Relaxed structures from a DFT study of the aqueous cleavage of the Si-C bond of Si(OH)3-CH2SiH3 (a cluster model of SiC or SiCO) by HF with H3O⁺; 3 further explicit waters, its parts already together

They can include metastable forms and fragments. Learned potentials proposed many of the starting structures.

The reactants' complex (1 C, 1 F, 18 H, 7 O and 2 Si atoms, charge +1, singlet), relaxed in B3LYP-D4 in a continuum of water:
29
pbc="F F F"
O 1.409 -1.833 0.81
Si 1.125 -0.28 0.332
O 0.868 -0.206 -1.308
O -0.356 0.022 0.983
C 2.454 0.884 0.848
Si 2.316 2.667 0.268
F -2.974 -1.273 -1.635
O -1.543 0.559 -2.131
O -0.575 -3.775 0.588
O -2.236 -1.828 0.627
O -1.736 2.149 0.003
H 2.318 -2.172 0.804
H 1.615 -0.176 -1.926
H -0.833 0.851 0.719
H 2.508 0.875 1.951
H 3.419 0.49 0.48
H 3.396 3.488 0.871
H 2.435 2.74 -1.211
H 1.007 3.252 0.659
H -2.579 -1.631 -0.344
H -0.612 0.243 -1.94
H -2.218 -0.29 -1.926
H -1.716 1.246 -1.425
H 0.223 -3.211 0.708
H -0.609 -4.349 1.37
H -1.578 -1.099 0.839
H -1.665 -2.683 0.608
H -2.606 2.346 0.386
H -1.255 2.993 -0.01

The products' complex (1 C, 1 F, 18 H, 7 O and 2 Si atoms, charge +1, singlet), relaxed in B3LYP-D4 in a continuum of water:
29
pbc="F F F"
O -1.53 2.069 -1.708
Si -0.148 1.188 -1.821
O 0.917 1.552 -0.665
O -0.557 -0.358 -2
C 2.142 -1.561 0.724
Si 3.336 -0.941 -0.574
F 0.586 1.595 -3.191
O -3.42 1.304 0.158
O -1.232 -2.066 -0.008
O -1.917 -0.127 1.602
O 0.266 1.277 1.958
H -1.459 3.033 -1.607
H 0.688 1.47 0.293
H -0.782 -0.966 -1.253
H 1.245 -0.926 0.762
H 2.615 -1.557 1.719
H 3.857 0.41 -0.237
H 2.7 -0.876 -1.915
H 4.507 -1.856 -0.679
H -4.142 0.793 -0.243
H -2.844 1.587 -0.59
H -2.559 0.455 1.02
H -1.959 -2.666 -0.243
H -0.504 -2.635 0.293
H -1.645 -0.918 1.033
H 1.831 -2.593 0.495
H -1.082 0.417 1.78
H 0.951 0.788 2.444
H 0.136 2.106 2.45

An intermediate (1 C, 1 F, 18 H, 7 O and 2 Si atoms, charge +1, singlet), relaxed in B3LYP-D4 in a continuum of water:
29
pbc="F F F"
O -0.34 1.563 1.033
Si -1.365 0.356 1.34
O -1.936 0.351 2.847
O -2.595 0.162 0.333
C -0.231 -1.317 1.188
Si 0.929 -2.871 0.867
F 0.438 -1.173 -1.849
O 1.857 0.694 -1.621
O 2.45 0.894 0.978
O -1.832 0.229 -2.195
O -0.273 2.383 -1.479
H -0.31 1.96 0.109
H -1.381 0.596 3.605
H -2.419 0.161 -0.655
H -1.098 -1.907 1.526
H 0.44 -0.878 1.944
H 0.234 -3.711 -0.125
H 1.056 -3.544 2.174
H 2.215 -2.341 0.385
H -0.129 -1.041 0.12
H 1.218 1.446 -1.689
H 2.179 0.733 -0.675
H 1.139 -0.31 -1.744
H 1.568 1.244 1.219
H 3.074 1.604 1.195
H -2.417 0.006 -2.935
H -1.07 -0.397 -2.232
H -0.946 1.811 -1.918
H -0.455 3.297 -1.747

An intermediate (1 C, 1 F, 18 H, 7 O and 2 Si atoms, charge +1, singlet), relaxed in B3LYP-D4 in a continuum of water:
29
pbc="F F F"
O -1.591 2.458 -0.627
Si -0.601 2.194 0.581
O 0.808 1.493 0.328
O -0.661 3.358 1.676
C -1.364 -1.295 -0.033
Si -2.129 -0.382 1.369
F 1.886 -2.18 -1.676
O -1.182 1.253 -2.847
O 1.306 0.417 -1.946
O 1.7 -0.546 2.105
O 2.061 -2.742 0.644
H -1.481 1.977 -1.53
H 1.039 1.051 -0.571
H 1.528 -0.543 -1.873
H -1.848 -2.284 -0.106
H -0.288 -1.443 0.141
H -1.845 -0.884 2.727
H -1.38 1.011 1.483
H -3.519 0.08 1.191
H -1.513 -0.763 -0.984
H -1.795 0.515 -2.99
H 2.495 -0.276 2.589
H -0.303 0.838 -2.682
H 1.482 0.212 1.524
H 2.057 0.832 -2.399
H -0.094 3.362 2.466
H 1.924 -1.923 1.206
H 1.362 -3.363 0.902
H 1.947 -2.43 -0.667

An intermediate (1 C, 1 F, 18 H, 7 O and 2 Si atoms, charge +1, singlet), relaxed in B3LYP-D4 in a continuum of water:
29
pbc="F F F"
O -0.589 1.311 0.392
Si -1.146 -0.182 -0.833
O 0.473 -0.154 -1.262
O -1.552 -1.006 0.58
C -2.357 1.001 -1.598
Si -1.648 2.03 -2.995
F -1.506 -1.498 -1.836
O 2.729 -0.479 0.292
O 1.393 0.905 2.148
O 1.864 -2.75 1.536
O 0.077 -1.29 2.582
H -1.315 1.695 0.91
H 0.68 -0.786 -1.968
H 0.785 -1.962 2.217
H -3.198 0.421 -2.01
H -2.771 1.699 -0.853
H -2.704 2.88 -3.607
H -0.565 2.923 -2.509
H -1.086 1.16 -4.061
H 3.544 -0.311 -0.205
H 2.12 0.543 1.58
H 1.981 -0.32 -0.333
H -1.958 -1.873 0.418
H 0.172 1.203 1.031
H 0.568 -0.407 2.608
H 2.502 -3.13 2.159
H 2.345 -2.03 1.056
H -0.61 -1.183 1.838
H 1.768 1.589 2.723
